Relaxed crystal structures

Cr2BrCl3 (Pm), relaxed in r2SCAN+rVV10:
{"group": "Pm", "cell": {"a": 6.671, "b": 3.489, "c": 5.989, "beta": 88.5}, "sites": [["Cr", "1a", 0, 0, 0], ["Cr", "1b", 0.5153, 0.5, 0.5163], ["Br", "1a", 0.3646, 0, 0.2725], ["Cl", "1a", 0.6543, 0, 0.7351], ["Cl", "1b", 0.1447, 0.5, 0.7766], ["Cl", "1b", 0.8625, 0.5, 0.2286]]}

Cr2BrCl5 (Cm), relaxed in r2SCAN+rVV10:
{"group": "Cm", "cell": {"a": 5.987, "b": 10.508, "c": 6.135, "beta": 108.33}, "sites": [["Cr", "4b", 0, 0.1681, 0], ["Br", "2a", 0.2386, 0, 0.2533], ["Cl", "2a", 0.7872, 0, 0.7747], ["Cl", "4b", 0.2489, 0.3235, 0.2263], ["Cl", "4b", 0.7468, 0.3208, 0.7699]]}
